Relaxed surfaces of InBrF2 (I41/amd)

Miller indices refer to the conventional cell with roughly a = 9.0 Å, c = 10.0 Å. A slab's termination, or an adsorbate's site, needn't be the most stable one. Unless it was free, the lattice is the bulk crystal's, which may come from another functional.

A (112) slab (12 Br, 24 F and 12 In atoms), relaxed in r2SCAN+rVV10 with the first 22 atoms held:
48
Lattice="8.0671 0 0 0 12.4311 0 0 0 26.5211" pbc="T T F"
Br 6.044 4.662 11.132
Br 2.01 7.769 11.132
In 3.905 3.108 11.279
In 7.939 9.323 11.279
Br 1.767 1.554 11.427
Br 5.8 10.877 11.427
F 2.693 4.662 11.945
F 6.727 7.769 11.945
F 4.283 2.598 13.261
F 0.25 5.706 13.261
In 2.266 6.216 13.261
In 6.3 6.216 13.261
F 4.283 6.725 13.261
F 0.25 9.833 13.261
F 5.873 4.662 14.576
F 1.839 7.769 14.576
Br 6.799 1.554 15.094
Br 2.766 10.877 15.094
In 4.661 3.108 15.242
In 0.627 9.323 15.242
Br 2.522 4.662 15.389
Br 6.556 7.769 15.389
Br 1.892 9.743 6.811
Br 4.636 1.275 7.209
F 6.48 11.006 7.696
F 1.323 0.43 7.774
In 0.426 10.921 8.373
In 2.702 1.252 8.987
In 5.53 12.136 9.162
F 3.157 3.284 9.309
F 7.56 9.159 9.26
F 3.476 11.763 9.349
F 7.51 0.178 9.387
F 4.825 1.44 10.359
F 1.085 10.814 10.395
F 7.481 10.814 16.126
F 3.742 1.44 16.162
F 1.056 0.178 17.134
F 5.409 3.284 17.212
F 5.09 11.763 17.172
F 1.006 9.159 17.261
In 3.036 12.136 17.359
In 5.865 1.252 17.534
In 0.073 10.921 18.148
F 7.243 0.43 18.747
F 2.086 11.006 18.825
Br 3.93 1.275 19.312
Br 6.674 9.743 19.71

A (001) slab (8 Br, 16 F and 8 In atoms), relaxed in r2SCAN+rVV10 with the first 10 atoms held:
32
Lattice="8.7901 0 0 0 8.7901 0 0 0 25.0072" pbc="T T F"
In 2.198 6.593 11.218
In 6.593 6.593 11.218
Br 4.395 2.198 12.312
F 2.936 5.134 12.504
F 5.854 5.134 12.504
F 2.936 8.052 12.504
F 5.854 8.052 12.504
Br 0 6.593 12.695
In 4.395 0 13.789
In 4.395 4.395 13.789
Br 0.627 6.599 7.114
F 7.509 0.622 7.277
F 7.524 3.78 7.259
In 8.779 4.47 8.555
In 8.777 8.722 8.56
Br 1.209 2.2 9.17
Br 4.396 6.598 9.75
F 1.41 5.138 9.944
F 7.39 5.134 9.95
F 1.408 8.053 9.95
F 7.392 8.056 9.959
F 5.951 3.607 14.936
F 5.903 0.805 14.987
F 2.831 3.623 14.956
F 2.992 0.842 15.089
Br 4.386 6.593 15.261
F 8.743 3.229 15.527
In 1.741 2.22 16.031
In 6.985 2.205 16.099
Br 0.017 0.258 16.206
F 2.309 2.691 17.814
Br 5.993 2.623 18.275

A (103) slab (16 Br, 32 F and 16 In atoms), relaxed in r2SCAN+rVV10 with the first 23 atoms held:
64
Lattice="8.7901 0 0 4.3951 14.1526 0 0 0 27.1159" pbc="T T F"
F 9.529 13.837 11.424
F 12.447 13.837 11.424
Br 2.198 6.003 11.515
In 4.395 1.511 12.092
In 8.79 1.511 12.092
In 10.988 8.587 12.092
Br 10.988 11.171 12.669
F 3.656 3.337 12.759
F 9.529 3.337 12.759
Br 6.593 2.048 13.468
F 3.656 8.366 13.558
F 9.529 8.366 13.558
In 2.198 4.493 13.689
F 0.739 0.619 13.82
F 3.656 0.619 13.82
Br 6.593 6.938 13.91
F 3.656 5.648 14.618
F 9.529 5.648 14.618
Br 6.593 11.967 14.709
In 2.198 0.398 15.286
In 4.395 7.474 15.286
In 8.79 7.474 15.286
Br 2.198 2.982 15.863
F 8.264 10.062 6.9
Br 11.446 9.189 7.399
F 7.935 4.481 8.243
F 5.463 4.596 8.221
Br 6.591 0.543 8.389
F 8.235 7.59 8.452
F 5.447 7.735 8.459
In 8.976 9.642 8.656
In 6.783 6.185 8.785
In 4.526 9.61 9.063
In 6.616 3.069 9.193
F 9.695 11.54 9.337
F 3.677 11.507 9.539
Br 6.725 10.5 9.959
F 8.216 2.482 10.341
F 5.01 2.517 10.356
F 9.735 8.912 10.417
In 10.997 12.681 10.505
Br 2.203 0.909 10.732
F 3.815 8.736 10.745
Br 6.665 5.215 11.078
F 5.233 9.287 15.802
F 8.12 9.368 15.763
Br 10.998 8.1 16.604
F 3.727 0.293 16.663
F 0.729 0.188 16.763
Br 11.004 12.979 16.818
In 6.68 10.337 16.94
F 5.054 6.536 17.006
F 8.171 6.49 16.982
Br 6.59 3.473 17.112
F 5.097 11.466 17.663
F 8.122 11.655 17.762
In 6.607 5.726 18.14
In 8.886 13.496 18.342
In 4.363 13.252 18.39
Br 6.745 8.68 18.846
F 5.373 0.579 19.534
Br 6.573 13.878 19.685
F 12.066 12.917 19.959
F 6.623 5.806 20.066

A (101) slab (16 Br, 32 F and 16 In atoms), relaxed in r2SCAN+rVV10 with the first 18 atoms held:
64
Lattice="8.0671 0 0 1.5109 14.7421 0 0 0 27.7043" pbc="T T F"
Br 1.767 6.714 11.471
Br 6.556 14.085 11.471
F 7.561 1.209 12.455
F 1.084 3.656 12.455
F 4.283 8.581 12.455
F 5.873 11.027 12.455
Br 5.8 4.093 13.141
Br 2.522 11.464 13.141
In 7.939 2.704 13.852
In 4.661 10.075 13.852
Br 2.01 1.314 14.563
Br 6.799 8.685 14.563
F 6.727 1.752 15.249
F 8.317 4.198 15.249
F 3.449 9.123 15.249
F 5.039 11.569 15.249
Br 2.766 6.065 16.234
Br 7.555 13.436 16.234
Br 4.954 4.72 7.984
Br 2.103 11.798 8.037
F 1.601 5.131 8.63
F 6.463 11.891 8.564
F 3.707 8.03 8.677
F 8.347 14.688 8.675
In 3.239 6.152 9.29
Br 1.306 1.864 9.496
Br 6.847 8.912 10.011
F 7.39 4.99 10.25
F 6.138 2.367 10.307
In 4.408 8.973 10.425
F 4.414 11.139 10.361
In 7.223 0.494 10.497
In 1.189 4.173 10.494
F 2.453 9.517 10.547
In 2.251 11.69 10.473
In 6.505 11.722 10.491
F 3.372 4.162 10.594
In 5.496 4.282 10.587
F 4.865 6.393 10.646
F 2.056 13.731 10.966
F 8.394 11.354 11.17
F 4.206 1.425 16.534
F 3.987 13.79 16.739
F 7.735 6.386 17.058
In 7.104 8.497 17.118
F 1.16 8.617 17.11
In 2.282 1.089 17.231
In 6.094 1.057 17.213
F 2.08 3.262 17.158
In 3.343 8.605 17.21
In 5.377 12.285 17.208
F 8.186 1.64 17.344
In 8.192 3.806 17.279
F 6.462 10.412 17.397
F 5.21 7.789 17.454
Br 5.753 3.867 17.693
Br 3.227 10.914 18.208
In 1.294 6.626 18.415
F 0.825 4.749 19.027
F 5.764 12.833 19.03
F 6.137 0.887 19.14
F 2.931 7.648 19.074
Br 2.43 0.981 19.667
Br 7.646 8.059 19.72

A (112) slab (20 Br, 40 F and 20 In atoms), relaxed in r2SCAN+rVV10 with the first 26 atoms held:
80
Lattice="8.0671 0 0 0 12.4311 0 0 0 34.4454" pbc="T T F"
F 5.873 4.662 14.576
F 1.839 7.769 14.576
Br 6.799 1.554 15.094
Br 2.766 10.877 15.094
In 4.661 3.108 15.242
In 0.627 9.323 15.242
Br 2.522 4.662 15.389
Br 6.556 7.769 15.389
F 3.449 1.554 15.907
F 7.482 10.877 15.907
In 3.022 0 17.223
In 7.055 0 17.223
F 1.005 0.509 17.223
F 5.039 3.617 17.223
F 1.005 8.814 17.223
F 5.039 11.922 17.223
F 6.628 1.554 18.538
F 2.595 10.877 18.538
Br 7.555 4.662 19.057
Br 3.521 7.769 19.057
In 5.416 3.108 19.204
In 1.383 9.323 19.204
Br 3.278 1.554 19.351
Br 7.311 10.877 19.351
F 4.204 4.662 19.87
F 0.171 7.769 19.87
Br 1.855 9.848 6.802
Br 4.696 1.258 7.228
F 1.224 0.522 7.846
F 6.455 11.031 7.758
In 0.412 10.982 8.418
In 2.743 1.312 8.919
F 3.219 3.327 9.319
F 7.567 9.185 9.269
F 3.414 11.769 9.306
In 5.473 12.07 9.27
F 7.444 0.104 9.555
F 4.787 1.399 10.392
F 1.092 10.809 10.442
Br 6.038 4.556 11.14
Br 2.02 7.772 11.156
Br 1.731 1.529 11.31
In 3.887 3.117 11.318
In 7.937 9.333 11.282
Br 5.61 10.654 11.477
F 6.802 7.681 11.904
F 2.677 4.664 11.96
F 4.297 6.688 13.242
F 4.284 2.543 13.27
F 0.247 5.659 13.279
In 2.258 6.227 13.256
In 6.313 6.207 13.264
F 0.23 9.843 13.265
F 5.793 2.543 21.176
F 1.763 5.659 21.166
In 3.764 6.207 21.182
In 7.819 6.227 21.19
F 5.78 6.688 21.203
F 1.78 9.843 21.181
F 7.4 4.664 22.486
F 3.275 7.681 22.542
Br 4.467 10.654 22.968
Br 0.279 1.529 23.135
In 6.19 3.117 23.127
In 2.14 9.333 23.164
Br 4.039 4.556 23.305
Br 8.057 7.772 23.29
F 0.918 10.809 24.004
F 5.29 1.399 24.054
F 2.633 0.104 24.891
F 6.858 3.327 25.127
F 6.663 11.769 25.14
F 2.51 9.185 25.177
In 4.604 12.07 25.176
In 7.334 1.312 25.527
In 1.598 10.982 26.027
F 0.786 0.522 26.6
F 3.622 11.031 26.688
Br 5.381 1.258 27.217
Br 0.155 9.848 27.643
